Relaxed surfaces of Mg15Al (P-6m2)

Miller indices refer to the conventional cell with roughly a = 6.3 Å, c = 10.2 Å. A slab's termination, or an adsorbate's site, needn't be the most stable one. Unless it was free, the lattice is the bulk crystal's, which may come from another functional.

A (0001) slab (1 Al and 15 Mg atoms), relaxed in r2SCAN with the first 8 atoms held:
16
Lattice="6.3176 0 0 -3.1588 5.4712 0 0 0 22.0013" pbc="T T F"
Mg 0 3.647 9.699
Mg 1.567 0.905 9.762
Mg 4.751 0.905 9.762
Mg 3.159 3.662 9.762
Al 0 0 12.27
Mg -1.566 2.743 12.27
Mg 1.566 2.743 12.27
Mg 0 5.456 12.27
Mg 0 0 7.096
Mg 3.159 0.004 7.091
Mg 1.583 2.733 7.091
Mg 4.734 2.733 7.091
Mg 1.552 0.896 14.793
Mg 4.766 0.896 14.793
Mg 3.159 3.679 14.793
Mg 0 3.647 14.908

A (0001) slab (1 Al and 15 Mg atoms), relaxed in r2SCAN with the first 8 atoms held:
16
Lattice="6.3176 0 0 -3.1588 5.4712 0 0 0 22.0322" pbc="T T F"
Mg 0 0 9.762
Mg 3.159 0.011 9.762
Mg 1.589 2.73 9.762
Mg 4.729 2.73 9.762
Mg 0 3.647 12.301
Mg 1.567 0.905 12.364
Mg 4.751 0.905 12.364
Mg 3.159 3.662 12.364
Mg 1.576 0.91 7.109
Mg 4.742 0.91 7.109
Mg 0 3.647 7.125
Mg 3.159 3.652 7.109
Al 0 0 14.766
Mg -1.573 2.74 14.947
Mg 1.573 2.74 14.947
Mg 0 5.463 14.947

A (10-10) slab (2 Al and 30 Mg atoms), relaxed in r2SCAN with the first 16 atoms held:
32
Lattice="6.3176 0 0 0 10.2208 0 0 0 23.437" pbc="T T F"
Mg 0 2.539 9.888
Mg 3.159 2.602 9.874
Mg 3.159 7.619 9.874
Mg 0 7.681 9.888
Mg 1.589 0 10.806
Mg 4.729 0 10.806
Mg 1.566 5.11 10.793
Mg 4.752 5.11 10.793
Mg 1.567 2.602 12.631
Mg 4.751 2.602 12.631
Mg 1.567 7.619 12.631
Mg 4.751 7.619 12.631
Mg 0 0 13.536
Mg 3.159 0 13.525
Al 0 5.11 13.536
Mg 3.159 5.11 13.551
Mg 1.603 2.65 7.213
Mg 4.715 2.65 7.213
Mg 1.603 7.571 7.213
Mg 4.715 7.571 7.213
Mg 3.159 0 7.938
Mg 0 0 7.959
Mg 0 5.11 8.062
Al 3.159 5.11 8.15
Mg 3.159 2.536 15.44
Mg 0 2.57 15.398
Mg 0 7.65 15.398
Mg 3.159 7.685 15.44
Mg 1.562 5.11 16.137
Mg 4.756 5.11 16.137
Mg 1.573 0 16.244
Mg 4.745 0 16.244

A (10-11) slab (3 Al and 45 Mg atoms), relaxed in r2SCAN with the first 16 atoms held:
48
Lattice="6.3176 0 0 3.1588 11.5931 0 0 0 26.7999" pbc="T T F"
Mg 1.566 0.636 11.986
Mg 4.752 0.636 11.986
Mg 3.159 6.429 11.993
Mg 6.318 6.434 11.984
Mg 3.159 3.281 12.361
Mg 6.318 3.329 12.403
Mg 4.726 9.15 12.424
Mg 7.91 9.15 12.424
Mg 1.589 5.135 14.41
Mg 4.729 5.135 14.41
Al 3.159 10.934 14.405
Mg 6.318 10.927 14.419
Mg 1.567 1.98 14.791
Mg 4.751 1.98 14.791
Mg 6.318 7.807 14.8
Mg 3.159 7.869 14.816
Mg 3.158 9.025 7.108
Mg 6.312 9.032 7.12
Mg 1.605 3.185 7.176
Mg 4.715 3.184 7.177
Mg 1.598 0.109 7.539
Mg 4.714 0.111 7.538
Mg 3.161 5.88 7.465
Mg 6.319 5.854 7.496
Al 3.158 1.908 9.545
Mg 4.738 7.704 9.525
Mg 7.895 7.703 9.525
Mg 6.318 1.893 9.565
Mg 1.595 4.554 9.961
Mg 4.724 4.553 9.96
Mg 3.158 10.374 9.954
Mg 6.317 10.456 9.974
Mg 3.159 3.841 16.838
Mg 4.733 9.684 16.784
Mg 7.903 9.684 16.785
Mg 6.317 3.87 16.87
Mg 6.319 0.747 17.259
Mg 3.16 0.76 17.307
Mg 4.739 6.586 17.277
Mg 7.897 6.585 17.28
Al 6.317 8.464 19.045
Mg 3.158 8.333 19.316
Mg 1.57 2.59 19.356
Mg 4.749 2.59 19.357
Mg 3.161 5.204 19.674
Mg 6.318 5.444 19.714
Mg 4.741 10.948 19.653
Mg 7.896 10.95 19.659

A (20-21) slab (4 Al and 60 Mg atoms), relaxed in r2SCAN with the first 24 atoms held:
64
Lattice="6.3176 0 0 3.1588 21.1612 0 0 0 25.1082" pbc="T T F"
Mg 6.318 10.44 11.125
Mg 3.159 10.504 11.127
Mg 4.726 21.079 11.148
Mg 7.91 21.079 11.148
Mg 3.159 18.332 11.349
Mg 6.318 18.335 11.339
Mg 1.589 7.75 11.354
Mg 4.729 7.75 11.354
Mg 1.567 4.765 12.445
Mg 4.751 4.765 12.445
Mg 3.159 15.351 12.424
Mg 6.318 15.407 12.454
Mg 3.159 2.103 12.686
Al 6.318 2.107 12.67
Mg 4.752 12.69 12.663
Mg 7.884 12.69 12.663
Mg 1.567 9.791 13.791
Mg 4.751 9.791 13.791
Mg 6.318 20.314 13.768
Mg 3.159 20.377 13.77
Mg 3.159 7.047 13.981
Mg 6.318 7.044 13.992
Mg 4.729 17.623 13.997
Mg 7.906 17.623 13.997
Mg 1.599 6.088 7.265
Mg 4.719 6.088 7.265
Mg 6.318 3.456 7.42
Al 3.159 3.601 7.617
Mg 3.159 0.667 8.374
Mg 6.318 0.506 8.479
Mg 3.159 8.504 8.586
Mg 6.318 8.468 8.619
Mg 4.717 11.264 8.581
Mg 7.919 11.264 8.581
Mg 4.747 19.061 8.697
Mg 7.888 19.061 8.697
Mg 4.722 16.057 9.759
Mg 7.913 16.057 9.759
Mg 3.159 5.503 9.896
Mg 6.318 5.528 9.886
Mg 1.564 2.795 10.035
Mg 4.754 2.795 10.035
Mg 6.318 13.439 10.024
Al 3.159 13.436 10.101
Mg 6.318 4.052 15.122
Mg 4.746 14.669 15.121
Mg 7.89 14.669 15.121
Mg 3.159 4.079 15.186
Mg 3.159 12.012 15.21
Al 6.318 12.022 15.161
Mg 1.569 1.404 15.282
Mg 4.748 1.404 15.282
Mg 4.734 19.631 16.431
Mg 7.901 19.631 16.431
Mg 3.159 9.036 16.473
Mg 6.318 9.071 16.45
Mg 1.574 6.342 16.603
Mg 4.744 6.342 16.603
Mg 3.159 16.969 16.684
Mg 6.318 16.956 16.679
Mg 4.76 11.387 17.729
Mg 7.875 11.387 17.729
Mg 6.318 13.974 17.696
Mg 3.159 14.019 17.764
